Relaxed crystal structures

MnRhGe (P63/mmc), relaxed in r2SCAN:
{"group": "P6_3/mmc", "cell": {"a": 4.259, "c": 5.497}, "sites": [["Mn", "2a", 0, 0, 0], ["Ge", "2c", "1/3", "2/3", 0.25], ["Rh", "2d", "1/3", "2/3", 0.75]]}

LaMn2Ge2H (I4mm), relaxed in r2SCAN:
{"group": "I4mm", "cell": {"a": 4.196, "c": 11.471}, "sites": [["La", "2a", 0, 0, 0], ["Mn", "4b", 0, 0.5, 0.249], ["Ge", "2a", 0, 0, 0.3904], ["Ge", "2a", 0, 0, 0.6174], ["H", "2a", 0, 0, 0.2033]]}

CaMn2Ge2H (P4/mmm), relaxed in r2SCAN:
{"group": "P4/mmm", "cell": {"a": 4.063, "c": 5.7}, "sites": [["Ca", "1a", 0, 0, 0], ["H", "1b", 0, 0, 0.5], ["Mn", "2e", 0, 0.5, 0.5], ["Ge", "2h", 0.5, 0.5, 0.2227]]}
